Computed properties of WMo4C3 (I4/mcm)

WMo4C3 was built from WMo4Si3 (I4/mcm; itself a constructed crystal) by replacing Si by C.

We optimised the atoms and lattice with plane-wave r2SCAN in VASP, keeping the symmetry. For comparison we relaxed it with PBEsol (VASP) and the machine-learned potential PET-MAD-S 1.6.

Computing times, on virtual CPUs of a shared Intel Xeon server
Method | k-points | One run
r2SCAN (VASP) | 7×7×7 | 3.9 min on 8 CPUs
PBEsol (VASP) | 7×7×7 | 2.4 min on 4 CPUs
PET-MAD-S 1.6 | n/a | under 1 s on 1 CPU
One run is the wall time to compute the 16-atom cell from scratch, at fixed geometry with those k-points, plus any analysis of its bands, orbitals and charges, which differs between methods.

A machine-learned potential finds that this structure, once disturbed, distorts and gains at least 111 meV per atom. The formation energy's elemental references include diamond-cubic C. The density of states is a broadened average over interpolated bands, and can be 20% or more from the value at the Fermi level itself.

The crystal is tetragonal (I4/mcm). Its primitive cell in extended XYZ format, in Å:
16
Lattice="-4.2537 4.2537 2.5773 4.2537 -4.2537 2.5773 4.2537 4.2537 -2.5773" pbc="T T T"
C 0 0 3.866
C 0 0 1.289
C 5.663 1.41 0
C -1.41 2.844 2.577
C 2.844 1.41 2.577
C 1.41 2.844 0
Mo 0.587 1.798 2.577
Mo 3.667 2.456 0
Mo 2.456 4.84 0
Mo 1.798 -0.587 2.577
Mo 0.587 6.71 0
Mo 3.667 -2.456 2.577
Mo 2.456 3.667 2.577
Mo 1.798 0.587 0
W 4.254 0 1.289
W 0 4.254 1.289

Property | Method and value
Formation energy (eV/atom) | r2SCAN gives 0.393, PBEsol gives 0.328, PET-MAD-S 1.6 gives 0.412
Volume per atom (Å³) | r2SCAN gives 11.66, PBEsol gives 11.40, PET-MAD-S 1.6 gives 11.44
Density of states within 0.4 eV of E_F (states/eV per atom) | r2SCAN gives 0.53, PBEsol gives 0.55

It has no band gap in r2SCAN, and the states at the Fermi level are mainly Mo d.

At 0 K, PET-MAD-S 1.6 finds it unstable, with imaginary vibration at the zone centre (down to 386i cm⁻¹). In r2SCAN it is unstable against its elements.